Relaxed point defects in HoIr (Pm-3m)

Each is one defect in a periodic cell, named by the atoms that it adds and removes. Nearby atoms may have rearranged, and its site needn't be the most stable one. Unless it was free, the lattice is the bulk crystal's, which may come from another functional.

One Ir vacancy (Ho24Ir23, net moment 1.2 μB), relaxed in r2SCAN:
47
Lattice="3.4032 6.8065 -6.7063 -3.4032 6.8065 6.7063 3.4032 0 13.4125" pbc="T T T"
Ho 3.418 6.82 -3.36
Ir 1.715 5.115 -1.689
Ir 1.708 8.508 -1.682
Ho 0.015 3.392 0.004
Ho 3.405 6.809 0.004
Ir 1.702 5.102 1.677
Ir 1.702 8.508 1.677
Ho 0.015 3.39 3.346
Ho 3.388 3.392 3.349
Ho -0.002 6.809 3.349
Ho -0.002 10.208 3.349
Ho 3.403 6.808 3.361
Ho 3.403 10.208 3.361
Ir 1.698 1.702 5.036
Ir -1.688 5.095 5.018
Ir 1.688 5.115 5.042
Ir 5.105 5.105 5.03
Ir -1.698 8.508 5.023
Ir 1.695 8.508 5.035
Ir 1.688 11.901 5.042
Ho 0.002 3.401 6.71
Ho 3.401 3.401 6.707
Ho -3.388 6.818 6.71
Ho -0.015 6.82 6.713
Ho 3.404 6.808 6.707
Ho -0.015 10.196 6.713
Ho 3.404 10.208 6.707
Ir 1.699 1.702 8.398
Ir -1.702 5.108 8.383
Ir 1.694 5.112 8.388
Ir 5.113 5.112 8.378
Ir 1.687 8.508 8.383
Ir 5.119 8.508 8.382
Ir 1.694 11.905 8.388
Ho 3.405 3.401 10.059
Ho -0.015 6.818 10.056
Ho 3.403 6.808 10.058
Ho 3.403 10.208 10.058
Ir 1.706 1.702 11.745
Ir 1.702 5.105 11.736
Ir 1.697 8.508 11.727
Ho -0.002 6.809 13.413
Ho 3.404 6.808 13.405
Ho 3.404 10.208 13.405
Ir 1.709 5.098 15.084
Ir 1.704 8.508 15.074
Ho 0.002 6.809 16.765
